Relaxed crystal structures

Nd2InGa2 (P4/mbm), relaxed in r2SCAN+rVV10:
{"group": "P4/mbm", "cell": {"a": 7.357, "c": 4.541}, "sites": [["Nd", "4g", 0.1748, 0.6748, 0], ["In", "2b", 0, 0, 0.5], ["Ga", "4h", 0.3772, 0.8772, 0.5]]}

Pr2Tb3Ga4 (P21/c), relaxed in r2SCAN+rVV10:
{"group": "P2_1/c", "cell": {"a": 7.997, "b": 7.989, "c": 7.609, "beta": 106.69}, "sites": [["Pr", "4e", 0.3071, 0.1798, 0.4239], ["Tb", "2a", 0, 0, 0], ["Tb", "4e", 0.2588, 0.6761, 0.2501], ["Ga", "4e", 0.0031, 0.1164, 0.6204], ["Ga", "4e", 0.421, 0.5312, 0.6298]]}

Pr2Tb3Ga4 (Pnma), relaxed in r2SCAN+rVV10:
{"group": "Pnma", "cell": {"a": 7.592, "b": 15.302, "c": 8.022}, "sites": [["Pr", "8d", 0.0192, 0.0938, 0.1806], ["Tb", "4c", 0.3419, 0.25, 0.0141], ["Tb", "8d", 0.3229, 0.8778, 0.1761], ["Ga", "4c", 0.2322, 0.25, 0.3805], ["Ga", "4c", 0.9712, 0.25, 0.8909], ["Ga", "8d", 0.1524, 0.9598, 0.4691]]}

Sc3Ga4 (Immm), relaxed in r2SCAN+rVV10:
{"group": "Immm", "cell": {"a": 3.453, "b": 4.132, "c": 18.1}, "sites": [["Sc", "2a", 0, 0, 0], ["Sc", "4j", 0.5, 0, 0.3053], ["Ga", "4i", 0, 0, 0.4328], ["Ga", "4j", 0.5, 0, 0.1459]]}

La3Ga3Al (C2/m), relaxed in r2SCAN+rVV10:
{"group": "C2/m", "cell": {"a": 11.587, "b": 4.487, "c": 14.713, "beta": 109.99}, "sites": [["La", "4i", 0.0218, 0, 0.3847], ["La", "4i", 0.1058, 0, 0.9217], ["La", "4i", 0.243, 0, 0.2248], ["Ga", "4i", 0.35, 0, 0.4567], ["Ga", "4i", 0.4, 0, 0.9244], ["Ga", "4i", 0.4624, 0, 0.7683], ["Al", "4i", 0.2696, 0, 0.6076]]}

La3Ga3Al (Imm2), relaxed in r2SCAN+rVV10:
{"group": "Imm2", "cell": {"a": 4.521, "b": 4.258, "c": 19.12}, "sites": [["La", "2a", 0, 0, 0], ["La", "2b", 0, 0.5, 0.8183], ["La", "2b", 0, 0.5, 0.1885], ["Ga", "2a", 0, 0, 0.4366], ["Al", "2a", 0, 0, 0.5676], ["Ga", "2b", 0, 0.5, 0.6411], ["Ga", "2b", 0, 0.5, 0.3628]]}

Er6Ga2Al (Immm), relaxed in r2SCAN+rVV10:
{"group": "Immm", "cell": {"a": 9.389, "b": 9.447, "c": 10.316}, "sites": [["Er", "8l", 0, 0.2034, 0.1791], ["Er", "8m", 0.3028, 0, 0.2413], ["Er", "8n", 0.3195, 0.2738, 0], ["Ga", "4e", 0.1513, 0, 0], ["Ga", "4i", 0, 0, 0.3791], ["Al", "2b", 0, 0.5, 0.5], ["Al", "2d", 0.5, 0, 0.5]]}

Er6Ga2Al (Pnma), relaxed in r2SCAN+rVV10:
{"group": "Pnma", "cell": {"a": 6.435, "b": 14.663, "c": 9.301}, "sites": [["Er", "4c", 0.0351, 0.25, 0.2034], ["Er", "8d", 0.035, 0.5838, 0.2034], ["Er", "4c", 0.1841, 0.25, 0.5656], ["Er", "8d", 0.1777, 0.5819, 0.5717], ["Al", "4c", 0.7117, 0.25, 0.6102], ["Ga", "8d", 0.7099, 0.5831, 0.6102]]}
